Relaxed crystal structures

CaHf7O15 (P1), relaxed in r2SCAN:
{"group": "P1", "cell": {"a": 7.2, "b": 7.319, "c": 10.192, "alpha": 90.66, "beta": 90.56, "gamma": 90.11}, "sites": [["Ca", "1a", -0.0003, 0, 0.0006], ["Ca", "1a", 0.0101, 0.5025, 0.5091], ["Hf", "1a", 0.0153, 0.4987, 0.0156], ["Hf", "1a", 0.2503, 0.7672, 0.2568], ["Hf", "1a", 0.2529, 0.2671, 0.2646], ["Hf", "1a", 0.2577, 0.2552, 0.7644], ["Hf", "1a", 0.2635, 0.7178, 0.7602], ["Hf", "1a", 0.4896, 0.5013, 0.0157], ["Hf", "1a", 0.5028, 0.5268, 0.4901], ["Hf", "1a", 0.5056, 0.023, 0.0205], ["Hf", "1a", 0.516, 0.001, 0.4946], ["Hf", "1a", 0.7457, 0.2118, 0.7497], ["Hf", "1a", 0.7517, 0.7498, 0.7471], ["Hf", "1a", 0.7626, 0.7446, 0.2379], ["Hf", "1a", 0.7681, 0.2488, 0.2587], ["Hf", "1a", 0.9961, 0.9957, 0.4951], ["O", "1a", 0.03, 0.2372, 0.3832], ["O", "1a", 0.0299, 0.7429, 0.1284], ["O", "1a", 0.0361, 0.1904, 0.6475], ["O", "1a", 0.0597, 0.7839, 0.6298], ["O", "1a", 0.2463, 0.4904, 0.8886], ["O", "1a", 0.259, 0.4827, 0.134], ["O", "1a", 0.2583, 0.965, 0.4117], ["O", "1a", 0.2661, 0.5382, 0.3762], ["O", "1a", 0.2682, 0.033, 0.1518], ["O", "1a", 0.2802, 0.9832, 0.8658], ["O", "1a", 0.2915, 0.4758, 0.6413], ["O", "1a", 0.4662, 0.7609, 0.1102], ["O", "1a", 0.4711, 0.162, 0.6562], ["O", "1a", 0.471, 0.7709, 0.6182], ["O", "1a", 0.4696, 0.2581, 0.4041], ["O", "1a", 0.5286, 0.2634, 0.1401], ["O", "1a", 0.5296, 0.2754, 0.8896], ["O", "1a", 0.5374, 0.7614, 0.3682], ["O", "1a", 0.5383, 0.6699, 0.8578], ["O", "1a", 0.7175, 0.9832, 0.8701], ["O", "1a", 0.728, 0.4824, 0.6455], ["O", "1a", 0.7385, 0.4873, 0.3597], ["O", "1a", 0.7408, 0.9871, 0.1368], ["O", "1a", 0.7506, 0.0402, 0.386], ["O", "1a", 0.7503, 0.5409, 0.0928], ["O", "1a", 0.7611, 0.9759, 0.6224], ["O", "1a", 0.9502, 0.2882, 0.8802], ["O", "1a", 0.9688, 0.6961, 0.8658], ["O", "1a", 0.9758, 0.7692, 0.3673], ["O", "1a", 0.9875, 0.2746, 0.1409]]}

CaNb4O11 (P6322), relaxed in r2SCAN:
{"group": "P6_322", "cell": {"a": 6.235, "c": 12.281}, "sites": [["Ca", "2c", "1/3", "2/3", 0.25], ["Nb", "2d", "1/3", "2/3", 0.75], ["Nb", "6g", 0.6426, 0, 0], ["O", "4f", "1/3", "2/3", 0.0345], ["O", "6g", 0.2436, 0, 0], ["O", "12i", 0.0546, 0.4368, 0.6553]]}

CaTa3NbO11 (P6322), relaxed in r2SCAN:
{"group": "P6_322", "cell": {"a": 6.221, "c": 12.304}, "sites": [["Ca", "2c", "1/3", "2/3", 0.25], ["Nb", "2d", "1/3", "2/3", 0.75], ["Ta", "6g", 0.6412, 0, 0], ["O", "4f", "1/3", "2/3", 0.0338], ["O", "6g", 0.2457, 0, 0], ["O", "12i", 0.0541, 0.4353, 0.6555]]}

CaTh(AsO4)2 (I-4m2), relaxed in r2SCAN:
{"group": "I-4m2", "cell": {"a": 7.217, "c": 6.43}, "sites": [["Ca", "2a", 0, 0, 0], ["Th", "2c", 0, 0.5, 0.25], ["As", "2b", 0, 0, 0.5], ["As", "2d", 0, 0.5, 0.75], ["O", "8i", 0.1815, 0, 0.6652], ["O", "8i", 0.3213, 0, 0.0797]]}
